Crystal record: TaAg5Pt3 (Imm2)

This crystal was built from TaPt8 (I4/mmm; itself a constructed crystal) by replacing 62.5% of the Pt by Ag in an ordered pattern.

How was it computed?
The geometry is from PBEsol (VASP, 450 eV cutoff) under symmetry constraints. Values from the machine-learned potential PET-OMAD-S and r2SCAN (VASP) follow a separate relaxation.

Computing times, on virtual CPUs of a shared Intel Xeon server
Method | k-points | One run
PBEsol (VASP) | 9×9×9 | 3.7 min on 2 CPUs
r2SCAN (VASP) | 9×9×9 | 2.9 min on 12 CPUs
TM (VASP) | 9×9×9 | 3.1 min on 8 CPUs
PET-OMAD-S | n/a | under 1 s on 1 CPU
One run is the wall time to compute the 9-atom cell from scratch, at fixed geometry with those k-points, plus any analysis of its bands, orbitals and charges, which differs between methods.

The density of states is a broadened average over interpolated bands, and can be 20% or more from the value at the Fermi level itself.

Where are the atoms?
The crystal is orthorhombic (Imm2). Its primitive cell in JSON:
{"lattice_angstrom": [[-4.2719, 4.247, 1.9956], [4.2719, -4.247, 1.9956], [4.2719, 4.247, -1.9956]], "species": ["Ta", "Ag", "Ag", "Ag", "Ag", "Ag", "Pt", "Pt", "Pt"], "fractional": [[0.0087, 0.0, 0.0087], [0.3277, 0.3256, 0.6532], [0.3277, 0.6744, 0.0021], [0.0009, 0.3371, 0.338], [0.0009, 0.6629, 0.6638], [0.341, 0.0, 0.341], [0.6502, 0.6583, 0.3085], [0.6502, 0.3417, 0.9919], [0.6926, 0.0, 0.6926]]}

What does the calculation predict?
Method | Formation energy (eV/atom) | Volume per atom (Å³) | Bulk modulus (GPa) | Density of states within 0.4 eV of E_F (states/eV per atom)
PBEsol | −0.092 | 16.09 | n/a | 0.48
PET-OMAD-S | −0.104 | 16.07 | 160 | n/a
r2SCAN | −0.103 | 16.66 | n/a | 0.45

It has no band gap in PBEsol, and the states at the Fermi level are mainly Pt d, Ta d and Ag d. The force field EAM disagrees on the bulk modulus, giving 115 GPa.

What is known of its stability?
At 0 K, PET-OMAD-S finds no imaginary vibration in a supercell of 72 atoms.